Relaxed structures from a DFT study of Ag on Sn's site in free-standing monolayer 1T-SnS2

They can include metastable forms and reference structures, such as a clean host or a free molecule. Learned potentials proposed many of the starting structures, and made any amorphous part.

A slab (AgS72Sn35, net moment 1 μB), relaxed in HSE06:
108
Lattice="21.9573 0 0 -10.9787 19.0156 0 0 0 19" pbc="T T F"
S 11.686 17.208 7.6
S 1.442 0.075 7.907
S 12.822 13.719 8.035
S -7.048 16.741 8.001
S 5.404 1.02 8.072
S 9.133 1.044 8.097
S 7.265 4.205 8.089
S 10.971 4.211 8.112
S 5.459 7.38 8.106
S 9.131 7.381 8.084
S 12.811 7.379 8.112
S -3.638 10.523 8.124
S 14.65 10.541 8.092
S 0.005 10.551 8.138
S 3.65 10.568 8.113
S 7.315 10.578 8.084
S 10.967 10.567 8.068
S -5.417 13.668 8.092
S -1.801 13.717 8.12
S 1.845 13.739 8.127
S -3.575 16.864 8.099
S 0.041 16.902 8.123
S 12.821 1.055 8.161
S 14.662 4.206 8.198
S -1.825 7.361 8.198
S 1.796 7.375 8.2
S 16.479 7.367 8.172
S 5.497 13.765 8.153
S 9.129 13.858 8.184
S 3.69 16.922 8.168
S 16.501 1.054 8.281
S 3.492 4.187 8.278
S 18.338 4.198 8.319
S 7.385 16.904 8.283
S 20.125 1.092 8.431
S 0.047 4.176 8.382
Sn -9.034 15.869 9.415
Sn 5.422 3.134 9.533
Sn 9.115 3.158 9.536
Sn 7.301 6.32 9.54
Sn 10.963 6.331 9.542
Sn 5.487 9.512 9.542
Sn 9.147 9.504 9.525
Sn 12.8 9.508 9.534
Sn -7.293 12.66 9.518
Sn 10.986 12.697 9.497
Sn -7.33 18.814 9.458
Sn -3.666 18.981 9.528
Sn 10.977 -0.001 9.578
Sn 12.794 3.169 9.603
Sn 14.626 6.333 9.61
Sn 3.665 6.37 9.616
Sn -1.834 9.503 9.6
Sn 1.83 9.518 9.593
Sn 16.467 9.494 9.582
Sn -3.635 12.64 9.564
Sn 0.011 12.674 9.571
Sn 3.661 12.679 9.574
Sn 7.308 12.658 9.566
Sn -5.398 15.779 9.573
Sn -1.789 15.839 9.569
Sn 1.841 15.853 9.588
Sn 5.466 15.864 9.642
Sn 14.642 0.014 9.656
Sn 16.472 3.168 9.725
Sn 18.284 6.332 9.682
Sn -0.039 6.377 9.706
Sn 18.336 0.024 9.791
Sn 20.133 3.139 9.878
Sn 8.98 15.807 9.897
Ag 21.933 0.037 9.96
Sn 1.733 3.395 10.081
S 3.573 1.96 10.934
S 11.051 14.855 10.909
S 7.264 2.091 10.967
S 10.929 2.115 11.017
S 5.483 5.256 11.014
S 9.12 5.272 10.986
S 12.762 5.293 11.034
S 7.316 8.448 10.977
S 3.689 8.494 11.034
S 10.96 8.456 10.98
S 14.606 8.469 11.022
S -5.49 11.606 11.009
S -1.819 11.623 11.033
S 1.839 11.63 11.032
S 5.491 11.602 11.011
S 9.164 11.626 10.975
S 12.796 11.634 10.959
S -7.305 14.741 10.953
S -3.615 14.757 11.029
S 0.014 14.784 11.03
S -9.019 17.814 10.989
S -5.459 17.938 10.979
S -1.827 17.96 11.011
S 14.581 2.122 11.111
S 16.419 5.314 11.125
S -3.675 8.482 11.068
S -0.003 8.512 11.087
S 3.642 14.776 11.053
S 5.454 17.935 11.132
S 1.812 17.955 11.054
S -1.858 5.373 11.186
S 7.211 14.681 11.172
S 9.11 17.878 11.222
S 18.225 2.131 11.274
S 1.878 5.518 11.272
S -0.005 2.322 11.4

A slab (AgS72Sn35, charge -1), relaxed in HSE06:
108
Lattice="21.9573 0 0 -10.9787 19.0156 0 0 0 19" pbc="T T F"
S 10.978 16.633 7.704
S 9.105 13.622 7.885
S 12.853 13.621 7.884
S -7.294 16.948 7.934
S 7.294 16.949 7.935
S 9.134 7.352 8.043
S 12.825 7.352 8.045
S 7.29 10.507 8.001
S 10.979 10.493 7.969
S 14.667 10.506 8.003
S -5.47 13.723 7.976
S -1.822 13.743 8.035
S 1.822 13.743 8.034
S 5.469 13.723 7.975
S -3.656 16.923 8.02
S 0 16.915 8.042
S 3.656 16.924 8.021
S 5.447 1.086 8.082
S 9.135 1.059 8.057
S 12.823 1.059 8.058
S 16.512 1.086 8.084
S 7.282 4.21 8.096
S 10.979 4.205 8.062
S 14.676 4.21 8.099
S -1.813 7.404 8.145
S 1.812 7.404 8.144
S 5.456 7.363 8.092
S 16.501 7.363 8.094
S -3.645 10.559 8.055
S 0 10.571 8.082
S 3.645 10.559 8.054
S 1.714 1.11 8.225
S 20.244 1.11 8.227
S 3.584 4.202 8.206
S 18.374 4.201 8.208
S 0 4.27 8.243
Sn 9.215 15.834 9.223
Sn 12.742 15.833 9.222
Sn 10.978 12.654 9.348
Sn 7.333 12.667 9.404
Sn 14.624 12.667 9.405
Sn -5.532 15.85 9.411
Sn 5.531 15.849 9.411
Ag 0 -0.001 9.5
Sn 3.602 0 9.499
Sn 7.287 0 9.498
Sn 10.979 0 9.498
Sn 14.67 0 9.5
Sn 18.355 0 9.501
Sn 9.136 3.162 9.515
Sn 12.822 3.161 9.516
Sn 7.307 6.326 9.528
Sn 10.979 6.323 9.496
Sn 14.65 6.326 9.53
Sn -5.489 9.508 9.501
Sn -1.833 9.526 9.546
Sn 1.833 9.526 9.545
Sn 5.489 9.508 9.498
Sn 9.145 9.49 9.452
Sn 12.812 9.49 9.454
Sn -3.671 12.69 9.47
Sn 0 12.693 9.502
Sn 3.671 12.69 9.469
Sn -1.843 15.855 9.482
Sn 1.843 15.855 9.482
Sn 5.447 3.166 9.586
Sn 16.511 3.166 9.589
Sn -3.646 6.349 9.596
Sn 3.646 6.349 9.594
Sn 0 6.362 9.652
Sn -1.763 3.182 9.778
Sn 1.763 3.181 9.777
S 10.979 14.745 10.757
S -7.395 14.815 10.792
S 7.394 14.814 10.792
S -9.265 17.905 10.773
S 9.263 17.904 10.776
S 10.978 8.445 10.916
S 7.333 8.457 10.943
S 14.624 8.457 10.945
S 9.166 11.612 10.854
S 12.791 11.612 10.855
S -5.522 11.653 10.906
S 5.522 11.652 10.905
S -3.697 14.806 10.901
S 0 14.811 10.935
S 3.696 14.806 10.9
S -5.532 17.93 10.915
S 5.531 17.929 10.917
S -1.844 17.957 10.939
S 1.843 17.957 10.94
S 7.323 2.093 10.976
S 10.979 2.101 10.955
S 14.634 2.092 10.978
S 5.51 5.293 11.021
S 9.156 5.273 10.963
S 12.8 5.273 10.964
S 16.448 5.293 11.024
S -3.688 8.51 10.998
S 0 8.523 11.03
S 3.689 8.509 10.996
S -1.845 11.664 10.955
S 1.845 11.664 10.954
S 3.685 2.067 11.064
S 18.272 2.067 11.066
S -1.874 5.395 11.116
S 1.875 5.395 11.114
S 0 2.384 11.296

A slab (AgS72Sn35, charge +2, net moment 1 μB), relaxed in rev-vdW-DF2:
108
Lattice="22.0974 0 0 -11.0487 19.1369 0 0 0 19" pbc="T T F"
S 1.808 0.317 7.633
S 11.631 17.853 7.874
S 5.529 1.045 8.065
S 9.228 1.055 8.148
S 7.361 4.258 8.107
S 9.211 7.455 8.138
S 11.045 10.666 8.141
S 12.883 13.896 8.135
S -7.167 16.858 8.092
S 12.92 1.059 8.222
S 3.571 4.218 8.207
S 14.762 4.239 8.24
S 11.066 4.252 8.159
S 1.816 7.424 8.244
S 5.507 7.443 8.151
S 12.903 7.447 8.168
S 16.588 7.43 8.226
S -3.664 10.606 8.224
S 0 10.619 8.235
S 3.669 10.639 8.211
S 14.74 10.644 8.172
S 7.361 10.658 8.17
S -5.471 13.78 8.202
S -1.825 13.806 8.227
S 1.85 13.822 8.237
S -3.622 16.979 8.181
S 0.033 17.005 8.213
S 16.625 1.049 8.325
S 0.016 4.198 8.33
S 18.437 4.221 8.309
S -1.841 7.408 8.258
S 5.525 13.851 8.267
S 9.174 13.955 8.279
S 3.71 17.022 8.265
S 7.42 17.011 8.374
S 20.282 1.048 8.467
Sn -7.286 19.026 9.499
Sn 5.525 3.185 9.557
Sn 9.208 3.195 9.616
Sn 7.372 6.381 9.614
Sn 11.047 6.386 9.634
Sn 9.212 9.573 9.633
Sn 12.886 9.579 9.637
Sn 11.048 12.782 9.616
Sn -9.043 15.965 9.616
Sn -3.647 19.127 9.617
Sn 11.056 0.005 9.684
Sn 12.882 3.199 9.692
Sn 3.705 6.418 9.674
Sn 14.72 6.387 9.695
Sn -5.525 9.566 9.698
Sn -1.841 9.568 9.729
Sn 1.841 9.577 9.717
Sn 5.521 9.567 9.66
Sn -7.338 12.748 9.656
Sn -3.655 12.728 9.714
Sn 3.668 12.749 9.725
Sn 7.333 12.716 9.711
Sn 0.006 12.752 9.719
Sn -5.419 15.895 9.69
Sn -1.801 15.94 9.701
Sn 1.835 15.946 9.727
Sn 14.714 0.01 9.76
Ag -0.028 0.065 9.816
Sn 16.556 3.197 9.792
Sn -0.02 6.419 9.764
Sn 18.397 6.389 9.756
Sn 5.462 15.942 9.787
Sn 18.38 0.004 9.898
Sn 20.219 3.213 9.859
Sn 1.823 3.389 9.918
Sn 8.983 15.861 10.02
S 3.637 2.015 10.996
S -9.191 18.119 11.012
S 7.324 2.123 11.073
S 11.014 2.139 11.147
S 5.517 5.279 11.096
S 9.188 5.315 11.105
S 7.369 8.5 11.116
S 11.042 8.525 11.119
S 9.229 11.718 11.137
S 12.877 11.744 11.11
S 11.118 15.012 11.062
S -5.534 18.086 11.101
S 0.049 2.063 11.208
S 14.696 2.135 11.234
S 12.863 5.335 11.16
S 16.551 5.342 11.232
S -3.689 8.514 11.216
S 0.003 8.524 11.229
S 3.703 8.504 11.175
S 14.707 8.533 11.159
S -5.535 11.698 11.181
S -1.834 11.689 11.214
S 1.841 11.687 11.213
S 5.517 11.659 11.191
S -7.348 14.895 11.157
S -3.649 14.873 11.204
S 0.001 14.881 11.21
S 3.647 14.866 11.24
S -1.852 18.087 11.159
S 1.819 18.077 11.212
S 18.383 2.151 11.344
S -1.826 5.339 11.282
S 1.867 5.42 11.311
S 5.481 18.048 11.303
S 9.202 18.026 11.297
S 7.239 14.78 11.367

A slab (AgS128Sn63, charge +2, net moment 1 μB), relaxed in r2SCAN+rVV10:
192
Lattice="29.2413 0 0 -14.6207 25.3237 0 0 0 19" pbc="T T F"
S 1.774 0.332 7.669
S 15.203 24.038 7.867
S 5.476 1.034 8.072
S 9.151 1.044 8.141
S 7.297 4.221 8.109
S 10.972 4.219 8.147
S 9.136 7.388 8.141
S 14.612 16.921 8.142
S 16.439 20.128 8.131
S -10.774 23.073 8.098
S 12.808 1.05 8.19
S 16.465 1.055 8.231
S 3.542 4.186 8.212
S 14.634 4.219 8.193
S 18.293 4.217 8.241
S 5.462 7.383 8.157
S 12.802 7.387 8.161
S 16.461 7.384 8.198
S 20.117 7.377 8.242
S -0.01 10.538 8.246
S 3.637 10.548 8.205
S 21.938 10.541 8.235
S 7.304 10.555 8.164
S 10.967 10.558 8.154
S 14.628 10.555 8.165
S 18.285 10.551 8.197
S -5.474 13.702 8.232
S -1.828 13.707 8.241
S 1.819 13.713 8.227
S 5.473 13.721 8.198
S 9.134 13.726 8.171
S 12.794 13.733 8.155
S 16.452 13.728 8.16
S 20.112 13.717 8.199
S -7.288 16.864 8.212
S -3.646 16.871 8.234
S 0.002 16.878 8.237
S 3.651 16.887 8.229
S 7.303 16.898 8.215
S 10.958 16.91 8.183
S 18.281 16.9 8.162
S -9.085 20.01 8.194
S -5.46 20.032 8.221
S -1.815 20.041 8.231
S 1.833 20.049 8.24
S -7.249 23.182 8.176
S -3.623 23.202 8.201
S 0.018 23.212 8.226
S 20.126 1.056 8.279
S 0.011 4.174 8.341
S 21.956 4.204 8.299
S 25.602 4.19 8.339
S -1.837 7.358 8.283
S 1.798 7.368 8.256
S 23.767 7.366 8.277
S -3.656 10.534 8.254
S 5.484 20.059 8.251
S 9.134 20.08 8.279
S 12.756 20.179 8.275
S 3.666 23.22 8.253
S 7.323 23.23 8.291
S 23.802 1.045 8.354
S 11.006 23.218 8.377
S 27.434 1.043 8.47
Sn 5.485 3.161 9.543
Sn -10.881 25.212 9.498
Sn 10.988 -0.001 9.649
Sn 9.144 3.167 9.591
Sn 12.795 3.17 9.643
Sn 7.319 6.334 9.598
Sn 10.969 6.335 9.612
Sn 14.619 6.337 9.649
Sn 5.492 9.514 9.642
Sn 9.143 9.499 9.619
Sn 12.794 9.5 9.625
Sn 7.309 12.661 9.645
Sn 10.968 12.662 9.626
Sn 14.621 12.666 9.622
Sn 12.795 15.829 9.623
Sn 16.447 15.835 9.611
Sn -10.931 18.978 9.628
Sn 14.619 19.015 9.592
Sn -12.627 22.171 9.598
Sn -7.266 25.309 9.597
Sn 14.626 0.003 9.686
Sn 18.264 0.005 9.723
Sn 16.443 3.172 9.69
Sn 20.089 3.174 9.741
Sn 18.268 6.338 9.695
Sn 21.917 6.338 9.741
Sn 3.681 6.382 9.663
Sn -1.836 9.516 9.73
Sn 1.829 9.521 9.704
Sn 16.445 9.502 9.652
Sn 20.095 9.501 9.692
Sn 23.749 9.502 9.725
Sn -7.311 12.659 9.692
Sn -3.655 12.661 9.712
Sn -0.001 12.668 9.707
Sn 3.655 12.667 9.677
Sn 18.272 12.666 9.65
Sn -9.127 15.818 9.662
Sn -5.469 15.809 9.698
Sn -1.821 15.821 9.706
Sn 1.826 15.825 9.699
Sn 5.473 15.82 9.681
Sn 9.122 15.809 9.655
Sn 10.923 18.943 9.699
Sn -7.27 18.955 9.685
Sn -3.633 18.979 9.698
Sn 0.006 18.987 9.704
Sn 3.644 18.986 9.708
Sn 7.281 18.975 9.716
Sn -9.024 22.101 9.663
Sn -5.426 22.145 9.673
Sn -1.805 22.155 9.691
Sn 1.824 22.157 9.709
Sn 5.452 22.154 9.733
Sn 21.903 0.006 9.778
Ag -0.025 0.063 9.795
Sn 23.74 3.171 9.812
Sn 25.566 6.347 9.771
Sn -0.022 6.385 9.759
Sn 9.062 22.148 9.78
Sn 25.547 0 9.887
Sn 27.379 3.194 9.852
Sn 1.812 3.377 9.901
Sn 12.563 22.067 9.987
S 3.605 2.002 10.961
S 7.268 2.101 11.033
S 14.686 21.234 11.014
S -12.774 24.305 10.984
S 10.938 2.118 11.091
S 14.601 2.119 11.139
S 5.472 5.233 11.063
S 9.117 5.263 11.064
S 12.772 5.281 11.1
S 16.429 5.286 11.145
S 7.308 8.423 11.082
S 10.957 8.439 11.084
S 3.68 8.451 11.14
S 14.607 8.452 11.108
S 18.259 8.456 11.147
S 5.494 11.601 11.123
S 9.142 11.603 11.094
S 12.792 11.619 11.09
S 16.435 11.627 11.107
S 20.087 11.623 11.144
S 7.313 14.757 11.128
S 10.976 14.783 11.097
S 14.623 14.803 11.083
S 18.257 14.8 11.104
S -9.145 17.94 11.129
S 12.818 17.971 11.101
S 16.439 17.993 11.064
S -10.939 21.111 11.113
S -9.137 24.272 11.065
S -5.485 24.279 11.111
S -1.833 24.277 11.144
S 0.057 2.055 11.176
S 18.258 2.115 11.185
S 21.912 2.107 11.244
S 20.088 5.286 11.195
S 23.754 5.291 11.241
S -3.652 8.451 11.209
S 0.007 8.469 11.203
S 21.92 8.454 11.186
S -5.488 11.611 11.178
S -1.825 11.614 11.186
S 1.839 11.611 11.166
S -7.319 14.775 11.152
S -3.653 14.768 11.176
S 0.005 14.769 11.174
S 3.661 14.763 11.155
S -5.471 17.926 11.166
S -1.822 17.933 11.174
S 1.828 17.93 11.174
S 5.474 17.919 11.172
S 9.125 17.9 11.161
S -7.269 21.089 11.155
S -3.639 21.102 11.16
S 0.001 21.102 11.172
S 3.64 21.094 11.187
S 7.269 21.079 11.216
S 1.817 24.271 11.175
S 5.463 24.26 11.212
S 25.572 2.123 11.325
S -1.802 5.297 11.263
S 1.855 5.385 11.282
S 10.841 21 11.331
S 9.103 24.234 11.282
S 12.794 24.214 11.252

A slab (AgS72Sn35, charge +1), relaxed in rev-vdW-DF2:
108
Lattice="22.0974 0 0 -11.0487 19.1369 0 0 0 19" pbc="T T F"
S 5.503 1.059 7.998
S 9.201 1.055 8.005
S 12.896 1.055 8.004
S 16.594 1.059 7.996
S 3.669 4.236 7.998
S 7.358 4.248 7.993
S 11.049 4.249 7.987
S 14.739 4.249 7.992
S 18.429 4.236 7.997
S 0 4.256 8.024
S -1.838 7.44 8.033
S 1.838 7.44 8.033
S 5.513 7.441 8.004
S 9.204 7.444 7.987
S 12.893 7.444 7.987
S 16.584 7.441 8.004
S -3.678 10.635 8.034
S 0 10.631 8.042
S 3.678 10.634 8.033
S 7.361 10.641 8.004
S 11.049 10.64 7.991
S 14.736 10.641 8.004
S -5.525 13.825 8.033
S -1.842 13.821 8.042
S 1.841 13.821 8.042
S 5.525 13.825 8.031
S 9.215 13.841 7.996
S 12.883 13.842 7.997
S -7.363 17.009 8.024
S -3.687 17.009 8.033
S 0 17.005 8.033
S 3.686 17.009 8.031
S 7.363 17.009 8.023
S 1.765 1.019 8.078
S 20.333 1.019 8.077
S 11.049 17.099 8.077
Ag 0 0 9.497
Sn 3.7 0 9.498
Sn 7.37 0 9.501
Sn 11.049 0 9.5
Sn 14.728 0 9.499
Sn 18.398 0 9.497
Sn -1.85 3.203 9.498
Sn 1.85 3.204 9.498
Sn 5.527 3.191 9.485
Sn 9.209 3.191 9.476
Sn 12.889 3.191 9.476
Sn 16.57 3.191 9.483
Sn -3.685 6.383 9.5
Sn 0 6.383 9.515
Sn 3.685 6.383 9.501
Sn 7.368 6.38 9.476
Sn 11.049 6.379 9.469
Sn 14.729 6.38 9.475
Sn -5.525 9.569 9.5
Sn -1.841 9.571 9.525
Sn 1.841 9.571 9.525
Sn 5.524 9.568 9.5
Sn 9.208 9.566 9.475
Sn 12.889 9.566 9.475
Sn -7.364 12.755 9.5
Sn -3.681 12.757 9.525
Sn 0 12.758 9.531
Sn 3.68 12.757 9.524
Sn 7.364 12.754 9.499
Sn 11.049 12.755 9.483
Sn -9.199 15.934 9.498
Sn -5.521 15.946 9.515
Sn -1.84 15.946 9.525
Sn 1.84 15.946 9.524
Sn 5.521 15.945 9.514
Sn 9.199 15.933 9.497
S 0 2.038 10.918
S -9.284 18.118 10.918
S 9.284 18.118 10.917
S 3.684 2.127 10.974
S 7.362 2.128 10.968
S 11.049 2.132 10.967
S 14.736 2.128 10.967
S 18.413 2.127 10.972
S -1.834 5.294 11.001
S 1.834 5.294 11.001
S 5.523 5.312 10.968
S 9.207 5.316 10.958
S 12.891 5.316 10.958
S 16.574 5.311 10.967
S -3.687 8.495 10.996
S 0 8.497 11.008
S 3.687 8.496 10.996
S 7.371 8.503 10.966
S 11.049 8.506 10.958
S 14.727 8.502 10.966
S -5.535 11.696 10.996
S -1.845 11.693 11.013
S 1.845 11.693 11.013
S 5.535 11.696 10.995
S 9.21 11.698 10.966
S 12.886 11.698 10.967
S -7.381 14.902 11.001
S -3.691 14.889 11.008
S 0 14.888 11.013
S 3.691 14.889 11.007
S 7.381 14.902 11
S 11.048 14.882 10.972
S -5.547 18.078 11.001
S -1.848 18.083 10.996
S 1.848 18.082 10.995
S 5.547 18.078 11

A slab (AgS128Sn63, charge +1), relaxed in r2SCAN+rVV10:
192
Lattice="29.2413 0 0 -14.6207 25.3237 0 0 0 19" pbc="T T F"
S 5.458 1.048 8.014
S 9.125 1.044 8.022
S 12.789 1.044 8.024
S 16.452 1.045 8.024
S 20.116 1.045 8.022
S 23.784 1.048 8.013
S 0 4.217 8.027
S 3.64 4.198 8.004
S 7.301 4.212 8.003
S 10.962 4.214 8
S 14.621 4.214 8.001
S 18.28 4.215 8.002
S 21.941 4.214 8.005
S 25.601 4.199 8.005
S -1.825 7.38 8.032
S 1.824 7.379 8.031
S 5.471 7.379 8.009
S 9.132 7.386 7.997
S 12.791 7.386 7.993
S 16.451 7.386 7.995
S 20.109 7.386 8.002
S 23.77 7.381 8.013
S -3.65 10.553 8.042
S -0.001 10.551 8.045
S 3.648 10.553 8.036
S 7.303 10.555 8.016
S 10.962 10.557 8.003
S 14.621 10.558 8.001
S 18.281 10.558 8.008
S 21.939 10.556 8.023
S 5.478 13.724 8.046
S 9.135 13.728 8.028
S 12.792 13.727 8.016
S 16.451 13.727 8.018
S 20.107 13.728 8.035
S 10.967 16.898 8.036
S 14.622 16.895 8.029
S 18.276 16.898 8.041
S 12.803 20.069 8.03
S 16.439 20.068 8.032
S -10.968 23.211 8.048
S 10.968 23.211 8.046
S 1.751 1.007 8.088
S 27.49 1.007 8.087
S -5.479 13.724 8.053
S -1.827 13.721 8.062
S 1.825 13.721 8.059
S -7.31 16.891 8.062
S -3.656 16.886 8.071
S -0.001 16.884 8.073
S 3.655 16.887 8.067
S 7.31 16.892 8.056
S -5.488 20.049 8.068
S -1.83 20.046 8.071
S 1.829 20.046 8.07
S 5.487 20.05 8.065
S -9.144 20.053 8.062
S 9.144 20.054 8.058
S -7.32 23.211 8.055
S -3.661 23.206 8.054
S 0 23.205 8.053
S 3.661 23.206 8.053
S 7.319 23.211 8.052
S 14.621 23.295 8.098
Ag 0 0 9.496
Sn 3.672 0 9.497
Sn 7.314 0 9.5
Sn 10.966 0 9.5
Sn 14.621 0 9.5
Sn 18.275 0 9.5
Sn 21.927 0 9.498
Sn 25.57 0 9.496
Sn -1.836 3.181 9.486
Sn 1.836 3.181 9.487
Sn 5.486 3.168 9.476
Sn 9.14 3.167 9.47
Sn 12.794 3.166 9.473
Sn 16.448 3.166 9.473
Sn 20.101 3.167 9.472
Sn 23.755 3.167 9.476
Sn -3.657 6.334 9.484
Sn 0 6.336 9.495
Sn 3.657 6.335 9.483
Sn 7.313 6.332 9.464
Sn 10.966 6.331 9.46
Sn 14.621 6.331 9.46
Sn 18.275 6.331 9.463
Sn 21.929 6.332 9.468
Sn -5.483 9.497 9.492
Sn -1.828 9.5 9.508
Sn 1.827 9.5 9.505
Sn 5.483 9.497 9.485
Sn 9.138 9.497 9.47
Sn 12.793 9.496 9.462
Sn 16.448 9.496 9.464
Sn 20.103 9.497 9.475
Sn -7.31 12.662 9.504
Sn -3.655 12.663 9.52
Sn 0 12.663 9.524
Sn 3.655 12.663 9.514
Sn 7.31 12.662 9.496
Sn 10.965 12.661 9.48
Sn 14.621 12.661 9.476
Sn 18.276 12.661 9.486
Sn -9.138 15.827 9.514
Sn -5.482 15.827 9.53
Sn -1.827 15.828 9.538
Sn 1.827 15.828 9.536
Sn 5.482 15.827 9.525
Sn 9.138 15.827 9.508
Sn 12.793 15.824 9.491
Sn 16.448 15.824 9.494
Sn -10.964 18.989 9.516
Sn -7.308 18.992 9.535
Sn -3.654 18.992 9.54
Sn 0 18.993 9.54
Sn 3.654 18.993 9.537
Sn 7.308 18.991 9.53
Sn 10.963 18.989 9.512
Sn 14.621 18.988 9.502
Sn -12.785 22.143 9.507
Sn 12.785 22.143 9.507
Sn -9.134 22.156 9.523
Sn -5.48 22.157 9.529
Sn -1.827 22.158 9.527
Sn 1.827 22.158 9.527
Sn 5.48 22.157 9.527
Sn 9.134 22.156 9.519
S 0 2.028 10.896
S 3.652 2.113 10.948
S 7.3 2.113 10.944
S 10.959 2.118 10.946
S 14.621 2.119 10.947
S 18.282 2.118 10.947
S 21.941 2.112 10.944
S 25.59 2.112 10.947
S 5.476 5.271 10.936
S 9.133 5.275 10.931
S 12.791 5.278 10.929
S 16.449 5.278 10.93
S 20.109 5.274 10.934
S 23.765 5.269 10.938
S 7.31 8.433 10.938
S 10.965 8.437 10.929
S 14.62 8.439 10.927
S 18.275 8.437 10.933
S 21.931 8.432 10.944
S 9.141 11.6 10.947
S 12.794 11.603 10.938
S 16.446 11.603 10.941
S -12.87 24.317 10.905
S 12.869 24.317 10.905
S -1.817 5.254 10.965
S 1.818 5.255 10.965
S -3.654 8.425 10.962
S 0.001 8.428 10.969
S 3.655 8.426 10.958
S -5.486 11.596 10.972
S -1.828 11.597 10.984
S 1.83 11.597 10.981
S 5.487 11.596 10.965
S 20.099 11.6 10.954
S -7.318 14.768 10.984
S -3.659 14.766 10.997
S 0.001 14.766 10.999
S 3.66 14.766 10.992
S 7.318 14.768 10.977
S 10.971 14.771 10.958
S 14.62 14.773 10.954
S 18.269 14.771 10.963
S -9.15 17.944 10.99
S -5.488 17.938 11.002
S -1.829 17.938 11.007
S 1.83 17.938 11.005
S 5.489 17.937 10.998
S 9.149 17.943 10.985
S 12.796 17.945 10.965
S 16.444 17.945 10.967
S -10.982 21.127 10.993
S -7.32 21.111 10.996
S -3.659 21.11 10.999
S 0 21.11 10.999
S 3.66 21.109 10.998
S 7.32 21.111 10.992
S 10.981 21.126 10.99
S 14.62 21.109 10.967
S -9.165 24.277 10.984
S -5.495 24.28 10.977
S -1.831 24.279 10.976
S 1.832 24.279 10.976
S 5.496 24.279 10.976
S 9.165 24.276 10.982

A slab (AgS72Sn35, net moment 1 μB), relaxed in rev-vdW-DF2:
108
Lattice="22.0974 0 0 -11.0487 19.1369 0 0 0 19" pbc="T T F"
S 11.05 16.941 7.924
S 5.497 1.072 8.028
S 9.198 1.061 8.025
S 12.897 1.061 8.021
S 16.601 1.072 8.02
S 7.35 4.245 8.035
S 11.048 4.246 8.023
S 14.747 4.246 8.031
S 5.511 7.43 8.035
S 9.202 7.428 8.021
S 12.895 7.428 8.02
S 16.586 7.432 8.034
S -3.679 10.633 8.032
S 0 10.636 8.038
S 3.679 10.632 8.029
S 7.357 10.614 8.009
S 11.049 10.608 7.999
S 14.74 10.615 8.011
S -5.521 13.818 8.009
S -1.841 13.826 8.028
S 1.839 13.826 8.025
S 5.52 13.817 8.003
S 9.197 13.784 7.961
S 12.901 13.785 7.964
S -7.353 17.024 7.984
S -3.684 17.017 8.022
S -0.001 17.013 8.028
S 3.683 17.017 8.016
S 7.354 17.023 7.977
S 1.752 1.054 8.12
S 20.348 1.054 8.117
S 3.648 4.233 8.068
S 18.45 4.234 8.063
S 0.001 4.274 8.082
S -1.836 7.447 8.053
S 1.837 7.446 8.053
Sn 9.232 15.939 9.402
Sn 12.865 15.939 9.406
Ag 0 0 9.498
Sn 3.663 0 9.504
Sn 7.353 0 9.509
Sn 11.049 0 9.508
Sn 14.744 0 9.502
Sn 18.434 0 9.497
Sn 5.508 3.188 9.533
Sn 9.202 3.187 9.508
Sn 12.895 3.187 9.505
Sn 16.59 3.188 9.527
Sn -3.677 6.383 9.534
Sn 3.677 6.383 9.536
Sn 7.362 6.374 9.513
Sn 11.049 6.373 9.506
Sn 14.736 6.374 9.512
Sn -5.524 9.569 9.511
Sn -1.842 9.577 9.526
Sn 1.842 9.576 9.525
Sn 5.524 9.569 9.509
Sn 9.206 9.561 9.495
Sn 12.891 9.561 9.495
Sn 11.049 12.748 9.461
Sn -3.687 12.763 9.508
Sn 0 12.764 9.516
Sn 3.687 12.763 9.504
Sn 7.372 12.754 9.478
Sn 14.725 12.754 9.482
Sn -5.542 15.949 9.484
Sn 5.541 15.949 9.477
Sn -1.847 15.95 9.512
Sn 1.846 15.95 9.508
Sn -1.817 3.198 9.597
Sn 1.817 3.198 9.601
Sn 0 6.389 9.551
S -7.404 14.907 10.946
S 7.402 14.907 10.941
S 11.047 14.866 10.923
S -9.302 18.085 10.882
S 9.299 18.085 10.878
S 3.692 2.112 11.028
S 7.364 2.119 10.997
S 11.05 2.123 10.989
S 14.735 2.118 10.991
S 18.404 2.111 11.021
S -1.851 5.348 11.046
S 1.851 5.349 11.049
S 5.527 5.318 11.01
S 9.208 5.31 10.994
S 12.89 5.31 10.992
S 16.571 5.316 11.007
S -3.691 8.52 11.009
S 0 8.526 11.019
S 3.692 8.521 11.009
S 7.369 8.505 10.989
S 11.049 8.502 10.984
S 14.728 8.504 10.99
S -5.539 11.707 10.985
S -1.847 11.709 11.001
S 1.848 11.709 11
S 5.539 11.708 10.982
S 9.212 11.693 10.962
S 12.884 11.693 10.963
S -3.7 14.893 10.985
S 0.001 14.893 10.996
S 3.701 14.893 10.98
S -5.556 18.066 10.988
S -1.85 18.077 10.994
S 1.852 18.077 10.991
S 5.555 18.066 10.98
S -0.001 2.193 11.076
